Relaxed surfaces of Hf6PoN2 (P21212)

Miller indices refer to the conventional cell with roughly a = 5.4 Å, b = 5.2 Å, c = 23.7 Å. A slab's termination, or an adsorbate's site, needn't be the most stable one. Unless it was free, the lattice is the bulk crystal's, which may come from another functional.

A (001) slab (24 Hf, 8 N and 4 Po atoms), relaxed in r2SCAN:
36
Lattice="5.2332 0 0 0 5.4342 0 0 0 35.8458" pbc="T T F"
Po 1.314 1.4 7.503
Po 3.919 4.034 7.503
Hf 3.934 1.287 8.956
Hf 1.299 4.148 8.956
Hf 1.348 1.722 10.683
Hf 3.885 3.712 10.683
N 2.617 2.717 12.247
Hf 4.021 1.004 12.288
Hf 1.212 4.43 12.288
N 0 0 13.903
Hf 1.417 1.728 13.861
Hf 3.816 3.706 13.861
Hf 4.045 0.99 15.485
N 2.617 2.717 15.51
Hf 1.188 4.445 15.485
N 0 0 17.123
Hf 1.431 1.733 17.11
Hf 3.803 3.701 17.11
Hf 4.047 0.984 18.736
N 2.617 2.717 18.723
Hf 1.186 4.45 18.736
N 0 0 20.335
Hf 1.428 1.727 20.361
Hf 3.805 3.707 20.361
N 2.617 2.717 21.943
Hf 4.033 0.989 21.985
Hf 1.2 4.445 21.985
N 0 0 23.598
Hf 1.404 1.713 23.558
Hf 3.829 3.721 23.558
Hf 3.965 0.995 25.163
Hf 1.268 4.439 25.163
Hf 1.318 1.431 26.89
Hf 3.916 4.004 26.89
Po 3.931 1.317 28.343
Po 1.302 4.117 28.343

A (110) slab (72 Hf, 24 N and 12 Po atoms), relaxed in r2SCAN with the first 45 atoms held:
108
Lattice="7.5443 0 0 0 24.3006 0 0 0 26.5924" pbc="T T F"
Hf 7.428 8.97 11.183
Po 7.447 13.878 11.206
Hf 3.746 8.97 11.292
Po 3.727 13.878 11.269
Hf 3.935 17.062 11.519
Hf 3.884 2.437 11.58
Hf 3.889 5.634 11.553
Hf 3.891 20.238 11.572
Hf 3.886 23.488 11.586
Hf 1.545 4.062 12.945
Hf 1.597 7.239 12.899
Hf 1.564 18.667 12.947
Hf 1.532 0.813 12.95
Hf 1.538 21.863 12.953
N 3.772 0.799 13.123
N 0 2.412 13.123
N 3.772 4.018 13.123
N 0 5.677 13.123
Po 1.853 10.423 13.098
Po 5.691 10.423 13.147
Hf 1.83 15.33 13.08
N 3.772 18.624 13.123
N 0 20.282 13.123
N 3.772 21.888 13.123
N 0 23.501 13.123
Hf 5.714 15.33 13.166
Hf 6.013 0.813 13.295
Hf 5.999 4.062 13.3
Hf 5.948 7.239 13.346
Hf 5.981 18.667 13.299
Hf 6.007 21.863 13.293
Hf 3.66 2.437 14.665
Hf 3.655 5.634 14.692
Hf 3.609 17.062 14.727
Hf 3.653 20.238 14.673
Hf 3.658 23.488 14.66
Hf 3.798 8.97 14.953
Po 0.097 13.878 15.039
Po 3.817 13.878 14.976
Hf 0.116 8.97 15.062
Hf 0.254 2.437 15.349
Hf 0.259 5.634 15.323
Hf 0.305 17.062 15.288
Hf 0.261 20.238 15.341
Hf 0.256 23.488 15.355
Po 0.123 14.42 7.215
Hf 7.479 17.235 7.943
Hf 7.4 2.442 7.999
Hf 7.433 20.298 7.975
Hf 7.414 23.524 7.968
Po 1.797 9.979 9.1
Po 5.568 10.031 9.116
Hf 5.089 0.815 9.204
N 3.507 5.615 9.189
Hf 5.143 18.738 9.211
Hf 5.091 21.896 9.193
N 3.554 2.412 9.31
Hf 5.098 3.998 9.286
Hf 5.058 7.135 9.268
Hf 5.572 15.419 9.333
N 3.563 20.32 9.279
N 3.561 23.515 9.274
N 7.327 0.807 9.381
N 7.327 3.985 9.368
N 7.322 21.934 9.379
Hf 2.076 0.809 9.474
Hf 1.834 15.524 9.473
N 7.322 18.721 9.473
Hf 2.004 18.787 9.532
Hf 2.077 21.909 9.486
Hf 2.054 3.984 9.557
Hf 2.016 7.164 9.732
Hf 7.225 5.611 10.872
Hf 7.249 20.318 10.934
Hf 7.269 23.514 10.924
Hf 7.277 2.378 10.95
Hf 7.231 17.095 10.983
Hf 5.508 7.202 16.439
Hf 5.487 3.967 16.722
Hf 5.52 18.749 16.737
Hf 5.449 0.771 16.765
Hf 5.691 15.506 16.793
N 0.207 18.677 16.806
Hf 5.45 21.876 16.771
N 0.201 0.786 16.863
N 3.971 2.353 16.936
N 0.197 3.991 16.868
Po 5.759 10.369 16.89
Hf 1.991 15.408 16.927
N 0.199 21.891 16.866
Hf 2.443 3.963 17.025
N 4.018 5.549 17
N 3.964 20.291 16.973
Hf 2.428 21.863 17.04
N 3.963 23.485 16.963
Hf 2.436 0.778 17.059
Hf 2.392 18.709 17.05
Hf 2.408 7.062 17.197
Po 1.858 10.105 17.301
Hf 0.074 2.369 18.302
Hf 0.058 17.198 18.329
Hf 0.096 20.27 18.289
Hf 0.112 23.486 18.292
Hf 0.207 5.382 18.547
Hf 7.112 8.152 18.698
Hf 4.189 8.804 18.763
Hf 4.835 6.076 19.023
Po 7.425 14.369 19.029

A (110) slab (72 Hf, 24 N and 12 Po atoms), relaxed in r2SCAN:
108
Lattice="7.5443 0 0 0 24.3006 0 0 0 26.2451" pbc="T T F"
Po 0.139 14.497 7.16
Hf 7.376 5.538 7.912
Hf 7.522 8.518 7.921
Hf 7.465 17.302 7.909
Hf 7.373 2.382 7.954
Hf 7.407 20.332 7.968
Hf 7.387 23.51 7.955
Hf 5.028 6.974 9.039
Hf 5.041 0.789 9.155
Hf 5.05 3.945 9.207
Po 2.028 10.124 9.174
Po 5.516 10.134 9.151
Hf 5.101 18.747 9.175
Hf 5.043 21.898 9.154
N 3.508 2.345 9.29
N 3.497 5.495 9.26
Hf 5.559 15.498 9.277
N 3.524 20.34 9.274
N 3.518 23.507 9.283
N 7.279 0.789 9.383
N 7.271 3.938 9.395
Hf 1.864 15.642 9.405
N 7.272 21.945 9.387
Hf 2.037 0.787 9.497
Hf 1.966 18.827 9.549
N 7.277 18.768 9.459
Hf 2.033 21.916 9.515
Hf 2.012 3.949 9.551
Hf 1.958 7.034 9.705
Hf 7.203 2.388 10.927
Hf 7.172 5.611 10.907
Hf 7.185 20.342 10.94
Hf 7.2 23.512 10.923
Hf 7.202 17.149 10.962
Hf 7.536 8.963 11.141
Po 3.741 13.96 11.147
Po 7.506 14.006 11.127
Hf 3.795 8.847 11.292
Hf 3.939 17.126 11.519
Hf 3.896 2.404 11.594
Hf 3.926 5.57 11.566
Hf 3.916 20.29 11.58
Hf 3.9 23.494 11.594
Hf 1.53 0.804 12.904
Hf 1.529 4.037 12.874
Hf 1.585 7.196 12.882
Hf 1.572 18.713 12.897
Hf 1.537 21.896 12.892
N 3.772 0.791 13.123
N 0 2.406 13.123
N 3.772 3.982 13.123
N 0 5.647 13.123
Po 1.867 10.368 13.116
Po 5.677 10.368 13.129
Hf 1.853 15.353 13.084
N 3.772 18.683 13.123
N 0 20.305 13.123
N 3.772 21.905 13.123
N 0 23.508 13.123
Hf 5.691 15.353 13.161
Hf 6.015 0.804 13.341
Hf 5.973 18.713 13.349
Hf 6.015 4.037 13.371
Hf 5.96 7.196 13.363
Hf 6.007 21.896 13.353
Hf 3.648 2.404 14.651
Hf 3.618 5.57 14.679
Hf 3.606 17.126 14.726
Hf 3.628 20.29 14.665
Hf 3.644 23.494 14.651
Hf 3.749 8.847 14.953
Hf 0.008 8.963 15.104
Po 0.038 14.006 15.118
Po 3.803 13.96 15.098
Hf 0.341 2.388 15.318
Hf 0.373 5.611 15.339
Hf 0.342 17.149 15.283
Hf 0.359 20.342 15.305
Hf 0.344 23.512 15.322
Hf 5.586 7.034 16.541
Hf 5.507 0.787 16.748
Hf 5.532 3.949 16.694
Hf 5.578 18.827 16.696
Hf 5.511 21.916 16.73
Hf 5.68 15.642 16.84
N 0.267 18.768 16.786
N 0.265 0.789 16.863
N 0.274 3.938 16.85
N 0.273 21.945 16.858
N 4.037 2.345 16.955
Hf 2.494 3.945 17.039
N 4.048 5.495 16.985
Hf 1.986 15.498 16.968
N 4.02 20.34 16.972
N 4.026 23.507 16.962
Hf 2.503 0.789 17.09
Po 2.029 10.134 17.094
Po 5.516 10.124 17.071
Hf 2.444 18.747 17.07
Hf 2.501 21.898 17.091
Hf 2.516 6.974 17.206
Hf 0.171 2.382 18.291
Hf 0.168 5.538 18.333
Hf 0.022 8.518 18.325
Hf 0.08 17.302 18.336
Hf 0.137 20.332 18.277
Hf 0.157 23.51 18.29
Po 7.405 14.497 19.085

A (111) slab (72 Hf, 24 N and 12 Po atoms), relaxed in r2SCAN with the first 38 atoms held:
108
Lattice="7.5443 0 0 3.63 24.5912 0 0 0 25.9915" pbc="T T F"
Hf 7.29 2.75 11.042
Hf 7.517 24.024 11.225
Hf 5.46 15.734 11.451
Hf 9.344 15.72 11.536
Hf 7.285 5.904 11.558
Hf 3.884 2.645 11.717
Hf 5.194 19.051 11.831
N 7.402 18.982 11.998
Hf 3.889 5.808 12.181
Hf 9.611 18.997 12.179
Hf 7.428 9.161 12.327
N 3.63 20.621 12.252
Hf 5.168 22.209 12.327
Hf 3.746 9.145 12.435
N 7.402 22.208 12.499
Hf 9.637 22.157 12.663
N 3.63 23.801 12.746
Hf 1.532 0.83 12.823
N 3.772 0.79 12.991
Po 7.447 14.007 13.102
Hf 6.013 0.777 13.163
N 7.544 2.384 13.238
Po 3.727 13.998 13.164
Hf 1.545 4.041 13.316
Hf 7.239 17.192 13.344
N 3.772 3.971 13.484
Hf 5.999 3.987 13.666
N 7.544 5.609 13.739
Hf 1.597 7.187 13.757
Hf 7.283 20.339 13.778
Hf 3.935 17.106 13.899
Hf 5.948 7.119 14.199
Hf 7.288 23.552 14.263
Po 1.853 10.304 14.442
Hf 3.891 20.237 14.438
Po 5.691 10.296 14.491
Hf 3.66 2.172 14.767
Hf 3.886 23.446 14.95
Hf 11.031 24.566 7.671
Hf 8.822 16.592 7.811
Hf 2.701 6.919 7.967
Hf 5.9 16.8 7.959
Hf 7.453 3.143 8.114
Hf 8.799 19.663 8.174
Hf 7.331 6.163 8.332
N 7.128 21.275 8.344
N 3.346 19.625 8.426
Hf 5.493 19.74 8.454
Hf 7.972 8.92 8.614
Hf 3.354 9.575 8.646
Hf 8.693 22.833 8.682
N 3.396 22.843 8.756
Hf 5.682 22.798 8.98
N 7.187 24.384 8.988
Hf 5.092 1.389 9.117
Po 3.647 14.808 9.108
N 7.327 1.362 9.286
Hf 2.074 1.338 9.401
Po 7.404 14.605 9.43
N 3.56 2.923 9.458
Hf 3.353 17.809 9.547
Hf 5.097 4.522 9.616
N 7.345 4.523 9.771
Hf 2.053 4.48 9.916
N 3.528 6.081 9.884
Hf 5.134 7.608 9.926
Hf 3.311 21.03 10.062
Hf 7.578 17.715 10.226
Po 5.687 10.629 10.289
Hf 10.893 24.172 10.604
Hf 2.035 7.63 10.694
Po 1.786 10.829 10.742
Hf 7.504 20.846 10.72
Hf 9.365 15.089 15.246
Hf 3.621 5.254 15.251
Hf 5.669 15.108 15.349
Hf 7.8 2.006 15.38
Hf 9.117 18.491 15.483
N 3.782 18.449 15.738
Hf 6.02 18.45 15.867
Hf 7.852 5.198 15.951
N 7.561 20.079 15.965
Hf 3.776 8.579 16.105
Hf 9.085 21.698 16.102
Hf 7.589 8.556 16.242
N 3.806 21.615 16.266
Hf 6.052 21.665 16.399
N 7.575 23.269 16.515
Hf 5.456 0.25 16.596
N 0.195 0.212 16.704
Hf 2.43 0.218 16.862
N 3.971 1.795 17.007
Hf 5.475 3.378 16.996
Hf 3.657 16.721 16.982
Po 7.492 13.574 17.14
N 7.743 3.364 17.186
Hf 2.427 3.352 17.269
Hf 5.495 6.521 17.317
Po 3.698 13.874 17.332
Hf 7.79 16.493 17.35
Hf 3.671 19.809 17.416
N 4.012 4.924 17.604
Hf 2.465 6.442 17.761
Hf 7.884 19.534 17.934
Hf 3.715 23.023 17.876
Hf 7.666 1.632 18.308
Po 1.935 9.265 18.407
Po 5.687 9.163 18.464

A (111) slab (72 Hf, 24 N and 12 Po atoms), relaxed in r2SCAN with the first 39 atoms held:
108
Lattice="7.5443 0 0 3.63 24.5912 0 0 0 25.8987" pbc="T T F"
Po 1.777 10.874 10.949
Po 5.484 10.881 10.9
Hf 7.29 2.75 11.225
Hf 7.517 24.024 11.408
Hf 5.46 15.734 11.634
Hf 7.285 5.904 11.741
Hf 9.344 15.72 11.719
Hf 3.884 2.645 11.901
Hf 5.194 19.051 12.014
N 7.402 18.982 12.181
Hf 3.889 5.808 12.365
Hf 9.611 18.997 12.362
N 3.63 20.621 12.436
Hf 7.428 9.161 12.51
Hf 5.168 22.209 12.51
Hf 3.746 9.145 12.618
N 7.402 22.208 12.682
Hf 9.637 22.157 12.846
N 3.63 23.801 12.929
Hf 1.532 0.83 13.006
N 3.772 0.79 13.174
Hf 6.013 0.777 13.346
Po 3.727 13.998 13.348
Po 7.447 14.007 13.285
N 7.544 2.384 13.421
Hf 1.545 4.041 13.499
Hf 7.239 17.192 13.527
N 3.772 3.971 13.668
Hf 5.999 3.987 13.849
N 7.544 5.609 13.922
Hf 1.597 7.187 13.941
Hf 7.283 20.339 13.961
Hf 3.935 17.106 14.082
Hf 5.948 7.119 14.382
Hf 7.288 23.552 14.446
Po 1.853 10.304 14.625
Hf 3.891 20.237 14.621
Po 5.691 10.296 14.674
Hf 3.66 2.172 14.95
Hf 3.257 3.356 7.71
Hf 11.054 24.569 7.838
Hf 8.825 16.582 7.998
Hf 5.905 16.789 8.141
Hf 7.519 3.203 8.239
Hf 3.225 6.522 8.211
Hf 8.809 19.647 8.362
N 7.136 21.253 8.528
Hf 7.498 6.278 8.572
N 3.354 19.614 8.61
Hf 5.5 19.727 8.636
Hf 3.256 9.506 8.854
N 3.404 22.836 8.915
Hf 8.706 22.804 8.869
Hf 7.839 9.198 8.952
Hf 5.682 22.772 9.166
N 7.207 24.323 9.198
Hf 5.098 1.334 9.278
Po 3.647 14.804 9.29
N 7.35 1.4 9.405
Hf 2.071 1.289 9.577
Po 7.405 14.599 9.618
N 3.609 2.96 9.702
Hf 3.358 17.803 9.739
Hf 5.144 4.618 9.795
N 7.382 4.526 9.895
Hf 2.062 4.525 10.208
N 3.597 6.147 10.241
Hf 5.225 7.738 10.188
Hf 3.319 21.023 10.248
Hf 7.576 17.708 10.411
Hf 2.011 7.656 10.779
Hf 10.904 24.169 10.777
Hf 7.509 20.836 10.907
Hf 3.887 23.416 15.075
Hf 3.636 5.253 15.426
Hf 9.367 15.088 15.431
Hf 5.669 15.106 15.533
Hf 0.313 1.963 15.642
Hf 9.121 18.489 15.667
N 3.785 18.447 15.928
Hf 7.912 5.3 16.117
Hf 6.02 18.447 16.052
N 7.565 20.07 16.149
Hf 3.78 8.589 16.289
Hf 9.095 21.689 16.285
Hf 7.58 8.565 16.431
N 3.812 21.612 16.436
Hf 6.05 21.659 16.561
Hf 5.478 0.211 16.685
N 7.599 23.278 16.662
N 0.213 0.188 16.924
Hf 2.456 0.185 16.988
N 7.713 3.458 17.13
Hf 5.492 3.402 17.183
Hf 3.657 16.721 17.17
N 4.058 1.776 17.316
Po 7.493 13.567 17.317
Hf 2.395 3.405 17.458
Hf 5.504 6.543 17.486
Po 3.697 13.874 17.518
Hf 7.792 16.49 17.532
Hf 3.676 19.81 17.599
N 4.058 4.907 17.762
Hf 2.516 6.458 17.965
Hf 3.746 23.04 18.015
Hf 7.878 19.529 18.117
Po 1.936 9.281 18.591
Po 5.675 9.142 18.685
